Relaxed structures: Fm-3m VN(100) on P63/mmc BN(0001)

9 cells of VN(100) on 14 of BN(0001), with [011] along [01-10]; the film is strained by +4.5% and −3.9% in the plane and +0.2% along its normal. The learned potential PET-MAD placed the film on the substrate, for up to three pairs of terminations. DFT then relaxed up to 6 Å on each side of the interface, with the rest of the substrate held and the rest of the film rigid, and the same atoms of each slab alone.

The strained slab of Fm-3m VN(100) alone (54 N and 54 V atoms), relaxed in r2SCAN+rVV10:
108
Lattice="-7.5069 -4.3341 0 2.5023 -8.6682 0 0 0 24" pbc="T T F"
N 1.332 -9.324 6.736
N -4.786 -5.922 6.71
N -3.719 -12.176 6.75
N -1.254 -10.686 6.764
N -3.034 -8.299 6.779
N -2.238 -4.532 6.768
N 0.326 -3.137 6.823
N -5.416 -9.834 6.853
N -0.418 -6.941 6.901
V -3.295 -10.186 7.047
V -2.946 -6.408 7.026
V -6.714 -5.507 7.039
V -4.257 -3.954 7.035
V -0.559 -8.867 7.087
V -5.105 -7.92 7.085
V 1.866 -7.403 7.078
V -0.318 -4.997 7.087
V -1.727 -2.577 7.065
V -3.885 -12.245 8.841
V -1.495 -10.722 8.837
V -4.674 -5.939 8.838
V -5.327 -9.845 8.896
V 1.195 -9.324 8.861
V -3.082 -8.334 8.871
V -0.657 -6.852 8.928
N -2.649 -6.396 8.942
V -1.973 -4.54 8.854
N -4.264 -4.01 8.946
V 0.204 -3.043 8.905
N -3.407 -10.297 9.017
N -0.901 -8.836 8.986
N -5.15 -7.873 8.992
N 1.575 -7.394 8.991
N -6.759 -5.489 8.981
N 0.005 -5.004 9.019
N -1.833 -2.57 8.982
N -3.812 -12.215 10.977
N -1.293 -10.778 10.963
N -5.425 -9.83 10.988
N 1.247 -9.331 10.97
N -2.968 -8.38 10.977
N -0.503 -6.918 10.994
N -4.622 -5.956 10.952
N -2.124 -4.519 10.966
N 0.332 -3.07 11.003
V -0.724 -8.886 11.148
V -5 -7.905 11.111
V 1.701 -7.429 11.142
V -2.548 -6.452 11.114
V 0.116 -5.037 11.148
V -4.098 -4.068 11.143
V -1.742 -2.573 11.085
V -3.228 -10.327 11.187
V -6.575 -5.519 11.162
V -4.094 -12.151 13.052
V -1.592 -10.706 13.052
N -3.677 -10.225 13.052
V -5.762 -9.743 13.052
V 0.911 -9.261 13.052
N -1.175 -8.78 13.052
V -3.26 -8.298 13.052
N -5.345 -7.817 13.052
N 1.328 -7.335 13.052
V -0.758 -6.854 13.052
N -2.843 -6.372 13.052
V -4.928 -5.89 13.052
N -7.013 -5.409 13.052
N -0.34 -4.927 13.052
V -2.426 -4.446 13.052
N -4.511 -3.964 13.052
V 0.077 -3.001 13.052
N -2.009 -2.519 13.052
N -3.953 -12.188 15.074
N -1.45 -10.743 15.074
N -5.621 -9.78 15.074
N 1.052 -9.299 15.074
N -3.119 -8.336 15.074
N -0.616 -6.891 15.074
N -4.787 -5.928 15.074
N -2.285 -4.483 15.074
N 0.218 -3.038 15.074
V -3.489 -10.272 15.181
V -0.987 -8.828 15.181
V -5.157 -7.864 15.181
V 1.515 -7.383 15.181
V -2.655 -6.42 15.181
V -6.826 -5.457 15.181
V -0.153 -4.975 15.181
V -4.323 -4.012 15.181
V -1.821 -2.567 15.181
V -4.232 -12.114 16.98
V -1.73 -10.669 16.98
V -5.9 -9.706 16.98
V 0.772 -9.225 16.98
V -3.398 -8.262 16.98
V -0.896 -6.817 16.98
V -5.066 -5.854 16.98
V -2.564 -4.409 16.98
V -0.062 -2.964 16.98
N -3.738 -10.207 17.23
N -1.236 -8.762 17.23
N -5.407 -7.799 17.23
N 1.266 -7.318 17.23
N -2.904 -6.354 17.23
N -7.075 -5.391 17.23
N -0.402 -4.91 17.23
N -4.572 -3.947 17.23
N -2.07 -2.502 17.23
